Relaxed structures: Pnma ZrPtGe(100) on Pnma CaTiO3(010)

2 cells of ZrPtGe(100) on 2 of CaTiO3(010), with [001] along [101]; the film is strained by −0.4% and −4.1% in the plane and +2.5% along its normal. The learned potential PET-MAD placed the film on the substrate, for up to three pairs of terminations. DFT then relaxed up to 6 Å on each side of the interface, with the rest of the substrate held and the rest of the film rigid, and the same atoms of each slab alone.

The interface (20 Ca, 16 Ge, 60 O, 16 Pt, 20 Ti and 16 Zr atoms), relaxed in r2SCAN+rVV10:
148
Lattice="5.3625 5.4441 0 -5.3625 5.4441 0 0 0 44.8" pbc="T T F"
O -2.336 2.587 6.707
O -0.342 5.307 6.707
O 5.021 5.307 6.707
O -2.336 8.031 6.707
Ca -0.086 2.984 6.917
Ca -2.589 5.703 6.916
Ca 2.774 5.703 6.916
Ca -0.086 8.428 6.917
O 1.096 1.595 8.323
O -3.775 4.319 8.323
O 1.587 4.319 8.323
O 1.096 7.04 8.323
Ti 0.003 0.055 8.559
Ti -2.681 2.776 8.558
Ti 2.682 2.776 8.558
Ti 0.003 5.499 8.559
O -1.092 3.814 8.87
O -1.587 6.536 8.871
O 3.775 6.536 8.871
O -1.092 9.259 8.87
Ca -0.026 2.506 10.543
O 2.286 2.821 10.518
Ca -2.654 5.226 10.544
Ca 2.708 5.226 10.544
O -4.966 5.543 10.518
O 0.396 5.543 10.518
Ca -0.026 7.95 10.543
O 2.286 8.265 10.518
O -1.122 3.865 12.101
O -1.559 6.587 12.101
O 3.803 6.587 12.101
O -1.122 9.309 12.101
Ti 0 0 12.405
Ti -2.681 2.722 12.405
Ti 2.681 2.722 12.405
Ti 0 5.444 12.405
O 1.122 1.579 12.709
O -3.803 4.302 12.709
O 1.559 4.302 12.709
O 1.122 7.024 12.709
O -2.273 2.623 14.31
Ca 0.044 2.947 14.31
O -0.408 5.345 14.31
O 4.954 5.345 14.31
Ca -2.725 5.669 14.31
Ca 2.637 5.669 14.31
O -2.273 8.067 14.31
Ca 0.044 8.391 14.31
O 1.122 1.579 15.911
O -3.803 4.302 15.911
O 1.559 4.302 15.911
O 1.122 7.024 15.911
Ti 0 0 16.215
Ti -2.681 2.722 16.215
Ti 2.681 2.722 16.215
Ti 0 5.444 16.215
O -1.122 3.865 16.519
O -1.559 6.587 16.519
O 3.803 6.587 16.519
O -1.122 9.309 16.519
Ca -0.044 2.497 18.12
O 2.273 2.821 18.12
Ca -2.637 5.219 18.12
Ca 2.725 5.219 18.12
O -4.954 5.543 18.12
O 0.408 5.543 18.12
Ca -0.044 7.941 18.12
O 2.273 8.265 18.12
O 3.806 6.572 19.672
O -1.11 9.275 19.737
O -1.123 3.866 19.787
O -1.576 6.574 19.757
Ti 0.007 0.017 20.019
Ti 2.68 2.755 20.014
Ti -0.009 5.463 20.012
Ti 2.673 8.138 20.013
O 1.108 1.574 20.343
O 1.563 4.306 20.284
O 1.105 7.051 20.299
O -3.805 4.292 20.412
Ca -2.599 5.772 21.831
O -2.237 2.415 21.914
Ca 0.094 3.031 21.876
O 4.844 5.342 21.922
O -0.248 5.436 21.947
Ca 2.508 5.595 21.91
Ca -0.061 8.375 21.877
O -2.351 8.114 21.951
O -3.668 4.506 23.599
Ti -0.022 0.113 23.726
O 0.99 1.708 23.714
Ti -2.683 2.93 23.672
O 1.553 4.277 23.715
O 1.242 7.034 23.804
Ti 2.777 2.829 23.976
O -1.025 3.761 23.962
Ti 0.07 5.509 23.974
O -1.691 6.448 23.993
O -0.994 9.276 24.069
O 3.889 6.497 24.755
Zr -0.028 2.596 25.502
Zr -2.678 5.384 25.479
Zr 2.015 6.983 25.955
Zr 4.429 4.561 26.104
Pt -0.19 5.158 26.735
Pt -2.862 7.88 26.728
Ge -1.885 3.426 27.443
Ge -0.532 7.486 27.419
Ge 2.122 4.765 27.456
Ge -4.522 6.159 27.484
Pt 1.139 9.205 28.13
Pt 3.848 6.517 28.276
Zr 0.51 3.11 29.022
Zr -2.161 5.835 29.01
Zr 1.116 6.473 29.41
Zr -1.558 9.167 29.403
Pt -2.2 3.09 30.155
Pt -4.862 5.784 30.16
Ge -0.514 4.798 30.935
Ge 3.517 6.16 30.9
Ge -3.197 7.515 30.933
Ge 0.834 8.882 30.89
Pt 1.838 4.451 31.641
Pt -0.843 7.173 31.641
Zr -0.223 2.376 32.407
Zr -2.904 5.098 32.407
Zr 1.864 7.2 32.819
Zr -0.817 9.922 32.819
Pt -0.209 5.116 33.575
Pt -2.89 7.838 33.575
Ge -1.865 3.42 34.327
Ge 2.134 4.758 34.285
Ge -4.546 6.142 34.327
Ge -0.548 7.48 34.285
Pt 3.806 6.467 35.023
Pt 1.125 9.189 35.023
Zr 0.502 3.093 35.906
Zr -2.179 5.815 35.906
Zr 1.158 6.5 36.27
Zr -1.523 9.222 36.27
Pt -2.188 3.084 36.845
Pt -4.869 5.806 36.845
Ge 3.607 6.262 37.83
Ge 0.925 8.984 37.83
Pt 1.821 4.436 38.021
Pt -0.86 7.158 38.021
Ge -0.655 4.658 38.099
Ge -3.336 7.381 38.099

The strained slab of Pnma ZrPtGe(100) alone (16 Ge, 16 Pt and 16 Zr atoms), relaxed in r2SCAN+rVV10:
48
Lattice="5.3625 5.4441 0 -5.3625 5.4441 0 0 0 25.6" pbc="T T F"
Zr -0.03 2.515 6.606
Zr -2.707 5.242 6.607
Zr 1.907 7.171 6.887
Zr -0.778 9.897 6.887
Pt -0.169 5.089 7.573
Pt -2.851 7.811 7.573
Ge 2.199 4.757 8.166
Ge -0.482 7.48 8.163
Ge -1.86 3.372 8.386
Ge -4.541 6.094 8.386
Pt 3.842 6.452 9.103
Pt 1.161 9.174 9.102
Zr 0.573 3.107 9.859
Zr -2.108 5.829 9.859
Zr 1.143 6.424 10.227
Zr -1.537 9.145 10.227
Pt -2.142 3.069 11.013
Pt -4.822 5.79 11.013
Ge 3.555 6.141 11.728
Ge 0.874 8.864 11.729
Ge -0.467 4.781 11.788
Ge -3.149 7.503 11.788
Pt 1.886 4.438 12.484
Pt -0.795 7.16 12.484
Zr -0.174 2.363 13.251
Zr -2.856 5.085 13.251
Zr 1.912 7.187 13.662
Zr -0.769 9.909 13.662
Pt -0.161 5.103 14.419
Pt -2.842 7.825 14.419
Ge 2.182 4.745 15.128
Ge -0.499 7.467 15.128
Ge -1.816 3.407 15.171
Ge -4.498 6.129 15.171
Pt 3.854 6.454 15.867
Pt 1.173 9.176 15.867
Zr 0.551 3.08 16.75
Zr -2.131 5.802 16.75
Zr 1.207 6.487 17.113
Zr -1.475 9.209 17.113
Pt -2.14 3.071 17.688
Pt -4.821 5.793 17.688
Ge 3.655 6.249 18.674
Ge 0.974 8.971 18.674
Pt 1.87 4.423 18.865
Ge -0.606 4.645 18.943
Pt -0.812 7.145 18.865
Ge -3.288 7.368 18.943

The interface (20 Ca, 16 Ge, 60 O, 16 Pt, 20 Ti and 16 Zr atoms), relaxed in r2SCAN+rVV10:
148
Lattice="5.3625 5.4441 0 -5.3625 5.4441 0 0 0 46.08" pbc="T T F"
O -2.336 2.587 7.12
O -0.342 5.307 7.12
O 5.021 5.307 7.12
O -2.336 8.031 7.12
Ca -0.086 2.984 7.33
Ca -2.589 5.703 7.33
Ca 2.774 5.703 7.33
Ca -0.086 8.428 7.33
O 1.096 1.595 8.737
O -3.775 4.319 8.736
O 1.587 4.319 8.736
O 1.096 7.04 8.737
Ti 0.003 0.055 8.972
Ti -2.681 2.776 8.971
Ti 2.682 2.776 8.971
Ti 0.003 5.499 8.972
O -1.092 3.814 9.284
O -1.587 6.536 9.285
O 3.775 6.536 9.285
O -1.092 9.259 9.284
O 2.286 2.821 10.932
O -4.966 5.543 10.932
O 0.396 5.543 10.932
O 2.286 8.265 10.932
Ca -0.026 2.506 10.957
Ca -2.654 5.226 10.958
Ca 2.708 5.226 10.958
Ca -0.026 7.95 10.957
O -1.122 3.865 12.515
O -1.559 6.587 12.515
O 3.803 6.587 12.515
O -1.122 9.309 12.515
Ti 0 0 12.819
Ti -2.681 2.722 12.819
Ti 2.681 2.722 12.819
Ti 0 5.444 12.819
O 1.122 1.579 13.123
O -3.803 4.302 13.123
O 1.559 4.302 13.123
O 1.122 7.024 13.123
O -2.273 2.623 14.724
Ca 0.044 2.947 14.724
O -0.408 5.345 14.724
O 4.954 5.345 14.724
Ca -2.725 5.669 14.724
Ca 2.637 5.669 14.724
O -2.273 8.067 14.724
Ca 0.044 8.391 14.724
O 1.122 1.579 16.325
O -3.803 4.302 16.325
O 1.559 4.302 16.325
O 1.122 7.024 16.325
Ti 0 0 16.629
Ti -2.681 2.722 16.629
Ti 2.681 2.722 16.629
Ti 0 5.444 16.629
O -1.122 3.865 16.933
O -1.559 6.587 16.933
O 3.803 6.587 16.933
O -1.122 9.309 16.933
Ca -0.044 2.497 18.534
O 2.273 2.821 18.534
Ca -2.637 5.219 18.534
Ca 2.725 5.219 18.534
O -4.954 5.543 18.534
O 0.408 5.543 18.534
Ca -0.044 7.941 18.534
O 2.273 8.265 18.534
O 3.789 6.565 20.149
O -1.11 3.851 20.238
O -1.588 6.571 20.245
O -1.096 9.283 20.162
Ti 2.652 2.725 20.449
Ti -5.316 5.421 20.407
Ti 0.019 5.433 20.439
Ti 2.674 8.123 20.396
O 1.576 4.33 20.627
O 1.101 7.061 20.662
O 1.082 1.592 20.762
O -3.767 4.331 20.769
Ca -0.094 8.263 22.224
Ca 2.612 5.521 22.262
Ca -2.567 5.664 22.316
O -2.367 2.493 22.374
Ca 0.11 2.983 22.368
O 4.928 5.288 22.36
O -0.154 5.416 22.377
O -2.45 8.263 22.361
O 1.329 1.355 23.923
O 1.184 9.315 23.966
O 1.591 4.353 24.131
Ti -5.32 5.465 24.103
Ti -2.593 2.762 24.159
O -1.079 7.074 24.155
O -1.336 4.064 24.297
Ti -2.723 8.121 24.412
Ti -0.074 5.426 24.458
O 3.914 6.629 24.482
O 1.415 6.854 24.708
O -1.276 9.565 24.787
Zr 2.675 5.424 25.801
Zr 0.005 8.146 25.78
Pt -2.078 6.12 26.927
Pt 0.61 3.351 26.966
Ge -3.761 4.394 27.17
Ge 2.967 3.031 27.328
Ge 0.273 5.732 27.302
Ge -1.078 1.659 27.423
Pt 4.624 4.723 28.074
Pt 1.911 7.461 28.053
Zr -1.428 4.063 28.881
Zr -4.066 6.746 28.879
Zr 1.903 4.696 29.331
Zr -0.762 7.426 29.314
Pt 3.944 6.751 30.038
Pt 1.276 9.478 30.018
Ge 0.269 3.027 30.811
Ge 4.316 4.405 30.79
Ge -2.406 5.754 30.83
Ge 1.628 7.135 30.795
Pt 2.632 2.691 31.532
Pt -0.05 5.413 31.532
Zr 0.571 0.616 32.298
Zr -2.11 3.338 32.298
Zr 2.658 5.439 32.709
Zr -0.024 8.162 32.709
Pt 0.592 3.359 33.476
Pt -2.089 6.081 33.476
Ge -1.083 1.651 34.228
Ge 2.937 3.004 34.189
Ge -3.765 4.373 34.228
Ge 0.255 5.726 34.189
Pt 4.611 4.721 34.905
Pt 1.93 7.443 34.905
Zr 1.283 1.326 35.718
Zr -1.399 4.048 35.718
Zr 1.954 4.739 36.172
Zr -0.727 7.461 36.172
Pt 3.889 6.683 36.826
Pt 1.207 9.404 36.826
Ge 0.188 2.97 37.804
Ge -2.493 5.692 37.804
Pt 2.62 2.697 37.967
Ge 4.301 4.39 37.961
Pt -0.062 5.419 37.967
Ge 1.62 7.112 37.961
Zr 0.571 0.66 38.97
Zr -2.11 3.382 38.97

The strained slab of Pnma ZrPtGe(100) alone (16 Ge, 16 Pt and 16 Zr atoms), relaxed in r2SCAN+rVV10:
48
Lattice="5.3625 5.4441 0 -5.3625 5.4441 0 0 0 26.88" pbc="T T F"
Zr 2.507 5.492 6.938
Zr 0.084 7.976 6.95
Ge -1.097 1.643 8.028
Ge 3.094 3.144 7.996
Pt 0.636 3.318 7.981
Ge -3.762 4.379 7.999
Pt -2.105 6.124 7.978
Ge 0.278 5.725 8.278
Pt 4.695 4.795 9.091
Pt 1.986 7.514 9.115
Zr 1.274 1.313 9.78
Zr -1.417 4.026 9.818
Zr 1.952 4.721 10.233
Zr -0.746 7.446 10.236
Pt 3.979 6.76 11.04
Pt 1.288 9.488 11.044
Ge 0.297 3.045 11.748
Ge 4.301 4.385 11.734
Ge -2.39 5.768 11.749
Ge 1.619 7.105 11.734
Pt 2.626 2.678 12.485
Pt -0.056 5.4 12.485
Zr 0.565 0.603 13.252
Zr -2.116 3.325 13.252
Zr 2.652 5.426 13.663
Zr -0.03 8.149 13.663
Pt 0.586 3.346 14.429
Pt -2.095 6.068 14.429
Ge 2.931 2.991 15.143
Ge 0.249 5.713 15.143
Ge -1.089 1.638 15.181
Ge -3.771 4.36 15.181
Pt 4.605 4.708 15.859
Pt 1.924 7.43 15.859
Zr 1.277 1.313 16.671
Zr -1.404 4.035 16.671
Zr 1.948 4.726 17.126
Zr -0.733 7.448 17.126
Pt 3.883 6.67 17.779
Pt 1.201 9.391 17.779
Ge 0.182 2.957 18.758
Ge -2.499 5.679 18.758
Pt 2.614 2.684 18.92
Ge 4.295 4.377 18.915
Pt -0.067 5.406 18.92
Ge 1.614 7.099 18.915
Zr 0.566 0.647 19.923
Zr -2.116 3.369 19.923

The interface (20 Ca, 16 Ge, 60 O, 16 Pt, 20 Ti and 16 Zr atoms), relaxed in r2SCAN+rVV10:
148
Lattice="5.3625 5.4441 0 -5.3625 5.4441 0 0 0 46.08" pbc="T T F"
O -1.165 3.883 7.112
O -1.513 6.605 7.115
O 3.849 6.605 7.115
O -1.165 9.327 7.112
Ti -2.58 2.813 7.47
Ti -0.1 5.534 7.47
Ti 5.262 5.534 7.47
Ti -2.58 8.257 7.47
O 1.205 1.425 7.636
O -3.884 4.148 7.638
O 1.479 4.148 7.638
O 1.205 6.869 7.636
Ca 0.092 2.899 9.14
Ca -2.771 5.622 9.139
Ca 2.592 5.622 9.139
Ca 0.092 8.343 9.14
O -2.247 2.633 9.276
O -0.431 5.353 9.276
O 4.931 5.353 9.276
O -2.247 8.077 9.276
O 1.131 1.59 10.852
O -3.81 4.312 10.853
O 1.552 4.312 10.853
O 1.131 7.034 10.852
Ti 0.013 5.375 11.193
Ti -2.694 8.098 11.191
Ti 2.668 8.098 11.191
Ti 0.013 10.819 11.193
O -1.13 3.894 11.495
O -1.549 6.616 11.495
O 3.813 6.616 11.495
O -1.13 9.338 11.495
Ca -0.044 2.497 13.062
O 2.273 2.821 13.062
Ca -2.637 5.219 13.062
Ca 2.725 5.219 13.062
O -4.954 5.543 13.062
O 0.408 5.543 13.062
Ca -0.044 7.941 13.062
O 2.273 8.265 13.062
O -1.122 3.865 14.663
O -1.559 6.587 14.663
O 3.803 6.587 14.663
O -1.122 9.309 14.663
Ti 0 0 14.967
Ti -2.681 2.722 14.967
Ti 2.681 2.722 14.967
Ti 0 5.444 14.967
O 1.122 1.579 15.271
O -3.803 4.302 15.271
O 1.559 4.302 15.271
O 1.122 7.024 15.271
O -2.273 2.623 16.872
Ca 0.044 2.947 16.872
O -0.408 5.345 16.872
O 4.954 5.345 16.872
Ca -2.725 5.669 16.872
Ca 2.637 5.669 16.872
O -2.273 8.067 16.872
Ca 0.044 8.391 16.872
O 1.122 1.579 18.473
O -3.803 4.302 18.473
O 1.559 4.302 18.473
O 1.122 7.024 18.473
Ti 0 0 18.777
Ti -2.681 2.722 18.777
Ti 2.681 2.722 18.777
Ti 0 5.444 18.777
O -1.122 3.865 19.081
O -1.559 6.587 19.081
O 3.803 6.587 19.081
O -1.122 9.309 19.081
Ca -0.001 2.534 20.63
Ca 2.702 5.23 20.62
O 2.355 2.828 20.708
Ca -2.578 5.218 20.657
O 0.346 5.511 20.716
O -4.908 5.557 20.716
Ca -0.128 7.901 20.662
O 2.187 8.25 20.707
O -1.219 3.845 22.28
O -1.549 6.593 22.446
O 3.856 6.657 22.391
O -1.108 9.4 22.407
Ti -5.255 5.449 22.548
Ti 2.549 8.122 22.508
Ti 2.689 2.747 22.587
Ti -0.031 5.378 22.593
O 1.471 4.224 22.834
O 1.229 1.56 22.878
O 1.075 6.941 22.893
O -3.787 4.258 23.044
Ca -0.305 2.699 24.092
Ca 2.815 5.471 24.116
Ca -2.644 5.794 24.426
Ca 0.165 8.434 24.453
O -0.156 0.221 24.646
O -2.213 8.361 24.613
O -0.544 4.934 24.737
O 2.666 7.688 24.877
Zr 0.178 0.63 26.607
Zr 2.937 3.354 26.577
Zr -0.374 4.526 26.726
Zr 2.324 7.192 26.809
Pt -2.578 6.363 27.653
Pt 0.16 9.059 27.659
Ge -2.831 4.01 28.304
Ge -0.167 6.707 28.28
Ge 1.058 2.659 28.414
Ge 3.75 5.327 28.449
Pt -1.218 2.252 29.152
Pt 1.462 4.981 29.2
Zr -4.516 5.626 29.944
Zr -1.833 8.329 29.943
Zr -1.226 5.029 30.318
Zr 1.445 7.74 30.321
Pt 0.822 2.93 31.091
Pt 3.507 5.656 31.102
Ge -1.517 2.582 31.802
Ge 1.166 5.301 31.815
Ge -2.861 6.666 31.862
Ge -0.179 9.388 31.857
Pt -3.185 4.287 32.561
Pt -0.503 7.009 32.561
Zr 0.117 0.917 33.327
Zr 2.798 3.639 33.327
Zr -0.477 4.26 33.739
Zr 2.204 6.982 33.739
Pt -2.55 6.343 34.495
Pt 0.131 9.065 34.495
Ge 1.156 2.595 35.247
Ge -2.889 3.979 35.205
Ge 3.838 5.317 35.247
Ge -0.208 6.701 35.205
Pt -1.217 2.27 35.943
Pt 1.464 4.992 35.943
Zr -4.52 5.645 36.826
Zr -1.839 8.367 36.826
Zr -1.183 4.959 37.19
Zr 1.498 7.681 37.19
Pt 0.833 2.931 37.765
Pt 3.514 5.653 37.765
Ge -1.416 2.476 38.75
Ge 1.265 5.198 38.75
Pt -3.201 4.301 38.941
Pt -0.52 7.023 38.941
Ge -2.996 6.801 39.02
Ge -0.315 9.523 39.02
